Relaxed surfaces of SiZrSe (P4/nmm)

Miller indices refer to the conventional cell with roughly a = 3.6 Å, c = 8.4 Å. A slab's termination, or an adsorbate's site, needn't be the most stable one. Unless it was free, the lattice is the bulk crystal's, which may come from another functional.

A (313) slab (20 Se, 20 Si and 20 Zr atoms), relaxed in r2SCAN:
60
Lattice="9.3995 0 0 -1.3817 11.3123 0 0 0 26.4311" pbc="T T F"
Se 0.604 9.896 7.437
Si 6.201 10.104 7.974
Se 0.494 6.368 8.441
Zr 0.434 0.42 8.459
Zr 3.589 10.293 8.809
Si 6.163 6.532 8.979
Si 7.015 0.834 9.11
Zr -0.987 8.436 9.209
Se 3.375 1.092 9.313
Se 0.448 2.916 9.37
Zr 3.606 6.808 9.85
Si 6.316 3.011 10.039
Si 5.642 8.717 9.972
Zr 8.328 5.05 10.22
Se 1.946 8.859 10.413
Se -0.764 10.728 10.805
Zr 3.634 3.263 10.869
Si 5.617 5.278 11.012
Si 4.925 10.939 11.136
Zr 8.377 1.602 11.406
Se 1.956 5.382 11.44
Se -0.836 7.345 11.722
Zr 2.192 11.188 11.86
Si 5.64 1.838 12.145
Si 4.906 7.479 12.163
Se 1.907 1.961 12.528
Zr 6.894 9.429 12.476
Se 8.569 3.958 12.763
Zr 2.212 7.726 12.949
Si 4.928 4.043 13.209
Si 4.199 9.701 13.222
Zr 6.915 6.018 13.482
Se 0.558 9.786 13.668
Se 8.602 0.471 13.903
Zr 2.233 4.315 13.955
Si 4.869 0.593 14.286
Si 4.221 6.265 14.269
Zr 6.935 2.556 14.571
Se 0.563 6.399 14.709
Zr 2.132 0.83 15.025
Se 7.171 8.362 14.991
Si 4.202 2.805 15.295
Si 3.509 8.466 15.419
Se 0.492 3.016 15.626
Zr 5.493 10.481 15.562
Se 7.181 4.885 16.018
Zr 0.799 8.694 16.211
Si 2.811 10.733 16.392
Si 3.485 5.027 16.459
Zr 5.521 6.936 16.581
Se 7.133 1.339 17.119
Se -0.72 10.828 17.061
Zr 0.715 5.308 17.222
Si 3.494 1.597 17.321
Si 2.964 7.212 17.452
Zr 5.538 3.451 17.622
Zr 0.676 2.012 17.972
Se -0.766 7.376 17.99
Si 2.926 3.639 18.457
Se 8.523 3.848 18.994

A (201) slab (12 Se, 12 Si and 12 Zr atoms), relaxed in r2SCAN:
36
Lattice="3.6038 0 0 0 17.7325 0 0 0 25.5859" pbc="T T F"
Si 2.703 17.55 7.808
Se 2.703 12.328 7.921
Se 0.901 4.794 8.392
Zr 0.901 1.902 8.526
Zr 2.703 14.96 8.997
Si 2.703 8.649 9.065
Si 0.901 17.086 9.424
Zr 0.901 10.904 9.467
Zr 2.703 6.023 10.125
Se 2.703 2.387 10.392
Se 0.901 13.642 10.478
Si 0.901 8.252 10.644
Si 2.703 16.584 11.302
Se 2.703 11.294 11.544
Zr 0.901 0.906 11.824
Se 0.901 4.776 11.842
Si 2.703 7.843 12.519
Zr 2.703 14.123 12.52
Zr 0.901 9.912 13.066
Si 0.901 16.192 13.066
Se 2.703 1.527 13.744
Zr 2.703 5.396 13.762
Se 0.901 12.742 14.042
Si 0.901 7.451 14.284
Si 2.703 15.783 14.942
Se 2.703 10.393 15.107
Se 0.901 3.916 15.194
Zr 0.901 0.28 15.461
Zr 2.703 13.132 16.119
Si 2.703 6.949 16.162
Si 0.901 15.387 16.521
Zr 0.901 9.075 16.589
Zr 2.703 4.401 17.06
Se 2.703 1.509 17.194
Se 0.901 11.708 17.665
Si 0.901 6.485 17.778

A (322) slab (22 Se, 22 Si and 22 Zr atoms), relaxed in r2SCAN:
66
Lattice="9.3995 0 0 4.1452 12.3149 0 0 0 25.7341" pbc="T T F"
Se 6.198 10.932 7.36
Si 11.707 10.7 7.851
Zr 1.817 1.134 8.075
Se 3.103 3.484 8.167
Si 8.455 0.624 8.321
Zr 9.103 10.111 8.337
Se 4.741 0.432 8.4
Si 9.11 2.972 8.818
Zr 3.01 6.007 8.977
Si 9.742 5.373 9.235
Se 4.567 8.139 9.222
Zr 6.44 2.354 9.3
Se 6.165 5.044 9.316
Si 10.386 7.827 9.576
Zr 4.482 10.83 9.629
Zr 7.717 7.073 10.212
Si 11.123 10.236 10.15
Se 7.443 9.837 10.382
Se 2.026 0.597 10.571
Si 7.714 0.314 10.694
Zr 1.717 3.359 10.742
Si 8.406 2.69 11.203
Zr 9.1 11.978 11.162
Se 4.699 2.399 11.4
Se 3.333 5.463 11.464
Si 9.082 5.121 11.633
Zr 3.049 8.211 11.618
Zr 6.373 4.461 12.077
Si 9.748 7.529 12.084
Se 6.049 7.19 12.329
Se 4.689 10.275 12.317
Si 10.433 9.934 12.621
Zr 0.278 0.676 12.701
Zr 7.74 9.281 13.033
Si 6.984 0.023 13.113
Se 1.969 2.767 13.405
Se 7.474 11.997 13.417
Si 7.67 2.428 13.65
Zr 11.044 5.496 13.657
Zr 4.969 1.746 14.117
Si 8.335 4.836 14.101
Se 4.685 4.494 14.27
Se 3.319 7.558 14.334
Si 9.012 7.267 14.531
Zr 12.463 10.294 14.572
Zr 6.301 6.598 14.992
Si 9.704 9.643 15.04
Se 5.991 9.36 15.163
Se 0.575 0.119 15.352
Zr 9.7 2.883 15.522
Si 10.44 12.036 15.584
Zr 7.681 11.442 16.105
Si 7.031 2.13 16.158
Se 1.853 4.913 16.418
Zr 10.977 7.602 16.434
Se 3.451 1.818 16.513
Si 7.675 4.584 16.499
Zr 5.008 3.95 16.757
Si 8.307 6.985 16.916
Se 3.277 9.525 17.334
Si 8.962 9.333 17.413
Zr 12.459 12.16 17.397
Se 4.915 6.473 17.567
Zr 6.201 8.823 17.659
Si 9.855 11.572 17.883
Se 5.965 11.339 18.374
